Relaxed structures: Pca21 ZrO2(210) on P2/c YTaO4(001)

1 cell of ZrO2(210) on 2 of YTaO4(001), with [001] along [100]; the film is strained by +0.4% and −4.9% in the plane and +2.1% along its normal. The learned potential PET-MAD placed the film on the substrate, for up to three pairs of terminations. DFT then relaxed up to 6 Å on each side of the interface, with the rest of the substrate held and the rest of the film rigid, and the same atoms of each slab alone.

The interface (120 O, 14 Ta, 14 Y and 32 Zr atoms), relaxed in r2SCAN+rVV10:
180
Lattice="5.1082 0 0 0 10.8633 0 0 0 51.2" pbc="T T F"
O 0.202 2.719 6.826
O 0.202 8.15 6.826
O 3.307 0.319 6.997
O 3.307 5.75 6.997
Ta 4.409 1.507 7.873
Y 1.83 4.14 7.915
Ta 4.409 6.939 7.873
Y 1.83 9.572 7.915
O 0.621 0.375 8.624
O 0.621 5.806 8.624
O 3.093 2.471 8.965
O 3.093 7.902 8.965
O 0.446 2.992 9.436
O 0.446 8.424 9.436
O 3.041 5.033 9.69
O 3.041 10.465 9.69
Y 1.645 1.291 10.516
Ta 4.214 3.819 10.527
Y 1.645 6.723 10.516
Ta 4.214 9.251 10.527
O 0.248 5.043 11.334
O 0.248 10.475 11.334
O 2.868 3.033 11.741
O 2.868 8.465 11.741
O 0.135 2.419 11.952
O 0.135 7.851 11.952
O 2.726 0.444 12.368
O 2.726 5.876 12.368
Ta 3.907 1.658 13.161
Y 1.353 4.16 13.161
Ta 3.907 7.089 13.161
Y 1.353 9.592 13.161
O 5.089 0.444 13.954
O 5.089 5.876 13.954
O 2.576 2.379 14.436
O 2.576 7.81 14.436
O 4.938 3.053 14.515
O 4.938 8.485 14.515
O 2.425 4.988 14.997
O 2.425 10.419 14.997
Y 1.053 1.271 15.79
Ta 3.607 3.774 15.79
Y 1.053 6.703 15.79
Ta 3.607 9.206 15.79
O 4.788 4.988 16.583
O 4.788 10.419 16.583
O 4.637 2.379 17.144
O 2.275 3.053 17.065
O 4.637 7.81 17.144
O 2.275 8.485 17.065
O 2.124 0.444 17.627
O 2.124 5.876 17.627
Ta 3.306 1.658 18.419
Y 0.752 4.16 18.419
Ta 3.306 7.089 18.419
Y 0.752 9.592 18.419
O 4.488 0.444 19.212
O 4.488 5.876 19.212
O 1.98 7.833 19.64
O 1.966 2.389 19.667
O 4.341 3.064 19.843
O 4.347 8.487 19.774
O 1.795 4.984 20.242
O 1.885 10.459 20.272
Y 0.443 6.714 20.991
Y 0.517 1.244 21.138
Ta 2.972 3.779 21.056
Ta 3.079 9.261 21.059
O 3.927 5.167 21.942
O 4.328 10.388 21.866
O 1.737 8.348 22.158
O 1.706 2.943 22.257
O 4.193 7.876 22.438
O 4.109 2.519 22.507
O 1.307 5.751 22.878
O 1.781 0.29 23.044
Ta 2.808 6.803 23.318
Ta 2.87 1.652 23.782
Y 0.106 4.097 23.817
Y 0.361 9.429 23.791
O 4.271 0.498 24.357
O 3.763 5.747 24.495
O 1.358 2.429 24.719
O 2.198 7.846 24.707
O 3.86 2.87 25.351
O 4.764 8.318 25.649
Zr 0.171 1.398 26.174
Zr 3.356 6.921 26.355
O 1.467 10.643 26.468
O 4.075 10.686 26.742
O 4.557 5.24 26.768
O 1.985 5.353 26.843
O 1.799 2.148 27.285
Zr 3.125 3.756 27.299
Zr 0.279 9.221 27.402
O 2.05 8.031 27.504
O 4.386 1.938 28.033
Zr 2.754 0.469 28.122
O 4.475 7.447 28.217
Zr 0.551 5.698 28.453
O 4.261 4.195 28.98
O 1.733 4.032 29.093
O 4.152 9.911 29.12
O 1.542 9.835 29.152
O 2.24 6.399 29.524
Zr 2.881 8.271 29.543
Zr 0.385 2.614 29.824
O 2.161 1.494 29.863
O 4.855 5.904 30.575
Zr 2.961 4.816 30.656
O 4.728 1.018 30.911
Zr 0.347 10.024 30.922
O 4.175 8.399 31.241
O 4.199 3.344 31.444
O 1.647 8.316 31.39
O 1.621 3.252 31.586
Zr 2.926 1.646 31.924
O 2.209 10.652 31.854
O 2.247 5.841 32.22
Zr 0.35 6.885 32.202
Zr 2.905 9.052 33.017
O 4.8 10.094 32.999
Zr 0.371 3.426 33.296
O 4.766 5.284 33.364
O 4.176 1.818 33.634
O 1.647 1.727 33.778
O 4.199 7.618 33.831
O 1.621 7.526 33.974
O 2.209 4.063 34.242
Zr 2.926 5.92 34.312
Zr 0.35 0.295 34.59
O 2.247 10.115 34.608
Zr 2.905 2.462 35.405
O 4.8 3.504 35.387
Zr 0.371 7.7 35.683
O 4.766 9.558 35.752
O 4.176 6.092 36.022
O 4.199 1.028 36.219
O 1.647 6.001 36.166
O 1.621 0.937 36.361
O 2.209 8.337 36.629
Zr 2.926 10.194 36.699
O 2.247 3.525 36.995
Zr 0.35 4.569 36.978
Zr 2.905 6.736 37.792
O 4.8 7.778 37.775
Zr 0.371 1.111 38.071
O 4.766 2.969 38.14
O 4.176 10.366 38.41
O 4.199 5.302 38.607
O 1.647 10.275 38.554
O 1.621 5.21 38.749
O 2.149 1.748 39.081
Zr 2.915 3.579 39.089
O 2.271 7.717 39.407
Zr 0.425 8.79 39.355
Zr 2.951 0.093 40.136
O 4.674 1.278 40.168
Zr 0.306 5.36 40.398
O 4.753 7.218 40.441
O 4.095 3.846 40.819
O 4.306 9.579 40.906
O 1.582 3.73 40.98
O 1.766 9.406 41.093
Zr 3.175 7.903 41.629
O 1.802 6.203 41.73
O 1.921 0.926 41.829
Zr 0.216 2.322 41.851
O 4.36 5.778 42.488
Zr 2.747 4.423 42.697
Zr 0.695 9.883 42.798
O 4.482 0.596 42.868
O 4.537 8.367 43.224
O 4.048 3.023 43.318
O 1.987 8.243 43.328
O 1.512 2.86 43.45
Zr 0.751 6.71 43.484
Zr 2.76 1.322 43.654
O 1.959 5.406 44.283
O 1.668 10.745 44.37

The strained slab of Pca21 ZrO2(210) alone (64 O and 32 Zr atoms), relaxed in r2SCAN+rVV10:
96
Lattice="5.1082 0 0 0 10.8633 0 0 0 32" pbc="T T F"
O 4.234 2.882 6.633
O 4.52 8.226 6.716
Zr 0.228 1.435 7.318
Zr 3.322 6.9 7.493
O 4.08 10.773 7.532
O 4.568 5.377 7.664
O 1.513 10.599 7.673
O 2.006 5.246 7.78
O 1.941 2.167 8.131
Zr 3.278 3.729 8.199
Zr 0.212 9.196 8.284
O 1.822 7.835 8.497
Zr 2.791 0.437 9.136
O 4.498 1.837 9.156
O 4.37 7.416 9.255
Zr 0.645 5.723 9.359
O 4.335 4.225 9.914
O 4.154 9.898 9.998
O 1.769 4.042 10.094
O 1.563 9.775 10.17
O 2.218 6.408 10.556
Zr 2.887 8.265 10.59
O 2.135 1.475 10.828
Zr 0.416 2.664 10.855
Zr 2.997 4.832 11.636
O 4.841 5.917 11.596
O 4.716 1.009 11.91
Zr 0.391 10.052 11.897
O 4.197 8.447 12.223
O 4.22 3.345 12.448
O 1.667 8.317 12.395
O 1.642 3.253 12.59
Zr 2.946 1.647 12.928
O 2.23 10.653 12.858
O 2.268 5.841 13.224
Zr 0.371 6.885 13.207
Zr 2.925 9.052 14.021
O 4.821 10.094 14.003
Zr 0.392 3.427 14.3
O 4.787 5.285 14.369
O 4.196 1.819 14.639
O 1.667 1.728 14.783
O 4.22 7.619 14.836
O 1.642 7.527 14.978
O 2.23 4.063 15.246
Zr 2.946 5.92 15.316
Zr 0.371 0.296 15.595
O 2.268 10.115 15.612
Zr 2.925 2.463 16.409
O 4.821 3.505 16.391
Zr 0.392 7.701 16.688
O 4.787 9.559 16.757
O 4.196 6.093 17.027
O 4.22 1.029 17.224
O 1.667 6.001 17.171
O 1.642 0.937 17.366
O 2.23 8.337 17.634
Zr 2.946 10.194 17.704
O 2.268 3.526 18
Zr 0.371 4.57 17.982
Zr 2.925 6.737 18.797
O 4.821 7.778 18.779
Zr 0.392 1.111 19.076
O 4.787 2.969 19.145
O 4.196 10.366 19.415
O 4.22 5.303 19.611
O 1.667 10.275 19.558
O 1.642 5.211 19.754
O 2.17 1.749 20.086
Zr 2.936 3.58 20.093
O 2.291 7.718 20.412
Zr 0.446 8.79 20.359
Zr 2.972 0.093 21.14
O 4.695 1.279 21.173
Zr 0.327 5.361 21.402
O 4.774 7.219 21.445
O 4.116 3.846 21.823
O 4.327 9.579 21.911
O 1.603 3.731 21.984
O 1.787 9.406 22.098
Zr 3.196 7.903 22.634
O 1.823 6.203 22.735
O 1.942 0.926 22.833
Zr 0.237 2.322 22.855
O 4.381 5.779 23.493
Zr 2.768 4.423 23.701
Zr 0.716 9.884 23.802
O 4.503 0.597 23.873
O 4.558 8.368 24.228
O 4.069 3.024 24.322
O 2.008 8.244 24.332
O 1.532 2.861 24.454
Zr 0.772 6.711 24.489
Zr 2.781 1.323 24.659
O 1.98 5.406 25.288
O 1.688 10.746 25.374
